Relaxed surfaces of SbAlO4 (P2/c)

Miller indices refer to the conventional cell with roughly a = 4.5 Å, b = 5.5 Å, c = 4.9 Å, beta = 89.7°. A slab's termination, or an adsorbate's site, needn't be the most stable one. Unless it was free, the lattice is the bulk crystal's, which may come from another functional.

A (11-1) slab (8 Al, 32 O and 8 Sb atoms), relaxed in r2SCAN:
48
Lattice="6.6603 0 0 -3.002 6.3746 0 0 0 25.2377" pbc="T T F"
O -0.441 4.69 7.164
O 4.187 2.573 7.596
O 2.212 4.396 7.551
O 0.573 2.144 8.116
Al 2.464 2.694 8.138
Sb 0.943 5.667 8.203
O 2.481 0.706 8.29
Sb -0.987 3.355 8.45
Al 0.676 0.39 8.79
O 5.416 0.378 8.955
O -2.213 4.94 9.206
O 0.35 4.573 9.695
O 2.606 2.953 9.985
O 5.208 2.694 10.321
O 0.625 0.902 10.533
Al 5.4 0.882 10.876
O 3.554 0.514 11.039
Sb 3.945 4.188 10.959
O 2.452 5.393 11.289
Sb 2.117 1.739 11.458
Al 0.587 5.016 11.491
O -1.269 5.035 11.913
O 0.787 3.194 12.042
O 3.414 2.956 12.456
O 5.592 1.242 12.781
O 1.559 1.004 13.196
O 0.613 5.538 13.324
Al -1.243 5.557 13.747
Sb 0.228 2.459 13.78
O 3.552 5.18 13.949
O -1.208 3.684 14.199
Sb 5.061 0.01 14.279
Al 3.606 3.316 14.362
O 1.721 3.296 14.705
O 3.798 1.504 14.917
O -0.26 1.245 15.253
O -1.006 6 15.543
O 1.557 5.633 16.032
O 3.59 3.821 16.282
Al 1.669 3.808 16.448
Sb 3.333 0.843 16.787
O -0.136 3.492 16.948
Sb -1.599 4.906 17.034
Al -0.118 1.504 17.1
O 1.773 2.054 17.122
O 4.819 1.625 17.642
O -2.868 6.177 17.687
O -0.215 5.883 18.073

A (011) slab (6 Al, 24 O and 6 Sb atoms), relaxed in r2SCAN:
36
Lattice="4.4625 0 0 0.018 7.3497 0 0 0 25.0367" pbc="T T F"
O 1.093 3.158 7.159
O 3.33 0.553 7.512
Al 2.216 1.901 7.731
O 0.81 5.88 7.892
Sb 0.19 4.166 8.55
O 3.259 2.867 8.8
Sb 4.345 7.208 9.014
O 1.241 1.288 9.084
O 3.339 5.501 9.496
O 1.251 3.857 10.098
Al 2.245 2.266 10.439
O 3.401 0.777 10.55
O 1.021 6.548 10.721
Al 2.253 5.114 11.058
O 3.254 3.503 11.402
O 1.06 1.844 11.817
Sb 0.015 0.115 12.163
O 3.237 6.013 12.367
O 1.262 4.641 12.67
Sb 4.465 3.189 12.873
O 3.421 1.46 13.22
O 1.245 7.151 13.634
Al 2.245 5.54 13.978
O 3.477 4.106 14.315
O 1.079 2.527 14.486
Al 2.236 1.038 14.597
O 3.247 6.797 14.939
O 1.16 5.153 15.541
O 3.24 2.016 15.952
Sb 0.154 3.446 16.023
O 1.221 0.438 16.236
Sb 4.308 6.488 16.487
O 3.688 4.774 17.145
Al 2.265 1.404 17.306
O 1.151 2.751 17.524
O 3.387 0.146 17.878

A (22-1) slab (14 Al, 56 O and 14 Sb atoms), relaxed in r2SCAN:
84
Lattice="7.0461 0 0 2.8491 10.4527 0 0 0 26.6291" pbc="T T F"
O 6.864 4.982 7.221
O 5.841 2.516 8.043
O 4.279 4.752 8.087
O 4.126 7.187 8.16
O 2.137 4.03 8.39
Sb 5.756 5.999 8.379
O 3.346 1.526 8.491
Al 2.787 5.81 8.54
Al 4.187 3.04 8.61
Sb 7.395 3.417 8.601
O 8.303 6.735 8.679
O 7.278 9.283 8.773
O 4.588 9.804 9.655
Sb 3.516 0.168 9.801
O 0.805 1.906 9.817
O 6.638 4.742 9.82
O 5.903 7.262 9.863
Al 4.177 7.987 10.02
Al 0.114 0.189 10.125
Sb 7.816 7.942 10.121
O 3.384 6.16 10.244
O 2.527 8.826 10.162
O 5.425 0.892 10.341
O 4.335 3.46 10.428
O 6.912 9.29 11.346
O 3.055 1.41 11.36
O 1.753 3.985 11.365
O 7.943 6.573 11.536
Sb 3.481 4.822 11.623
Al 7.106 4.871 11.64
Al 1.325 2.186 11.695
Sb 4.936 2.1 11.835
O 0.557 0.458 11.852
O 6.65 3.016 11.932
O 5.365 5.537 12.015
O 4.397 8.155 11.997
O 4.035 3.458 13.012
O 8.864 8.634 13.033
O 3.064 6.099 13.066
O 5.096 0.734 13.182
Sb 3.535 9.491 13.175
Al 7.155 9.463 13.225
O 7.586 5.117 13.447
Al 8.377 6.842 13.404
Sb 4.951 6.813 13.454
O 1.601 2.394 13.617
O 6.668 7.67 13.596
O 5.421 10.206 13.563
O 0.271 0.315 14.614
O 4.089 8.15 14.632
O 6.032 2.836 14.697
Sb 7.747 3.752 14.794
O 5.079 5.394 14.777
Al 4.311 3.666 14.934
Sb 2.155 1.03 15.006
Al 5.576 0.981 14.989
O 7.588 9.731 15.093
O 3.883 1.867 15.264
O 2.581 4.442 15.27
O 8.619 7.014 15.283
O 1.301 2.392 16.201
O 7.257 4.96 16.288
O 5.101 10.145 16.385
Al 5.522 5.663 16.504
O 5.958 7.478 16.467
Sb 7.715 8.362 16.508
Al 4.308 8.318 16.609
O 6.044 1.11 16.81
O 4.831 3.945 16.812
Sb 2.12 5.684 16.828
O 2.582 9.043 16.766
O 3.897 6.501 16.974
O 8.254 7.022 17.856
O 7.229 9.569 17.95
Sb 5.288 2.435 18.028
Al 1.449 2.812 18.019
Al 2.849 0.042 18.089
O 2.29 4.326 18.138
O 3.499 1.822 18.239
Sb 9.775 10.306 18.25
O 1.357 1.1 18.542
O 4.359 9.118 18.469
O 6.841 3.336 18.586
O 5.818 0.87 19.408

A (010) slab (4 Al, 16 O and 4 Sb atoms), relaxed in r2SCAN:
24
Lattice="4.4625 0 0 0.018 4.928 0 0 0 24.0199" pbc="T T F"
O 3.289 2.618 7.123
O 1.201 4.774 7.123
Al 2.236 1.232 7.659
Sb 0.013 3.696 8.226
O 3.402 0.373 8.688
O 1.07 2.091 8.688
O 3.426 2.88 9.902
O 1.064 4.512 9.902
Sb 0.004 1.232 10.257
Al 2.245 3.696 11.179
O 3.225 0.356 11.438
O 1.246 2.108 11.438
O 3.234 2.82 12.582
O 1.255 4.572 12.582
Al 2.236 1.232 12.84
Sb 0.013 3.696 13.763
O 3.417 0.416 14.118
O 1.055 2.048 14.118
O 3.411 2.837 15.332
O 1.079 4.555 15.332
Sb 0.004 1.232 15.794
Al 2.245 3.696 16.361
O 3.28 0.154 16.896
O 1.192 2.31 16.896
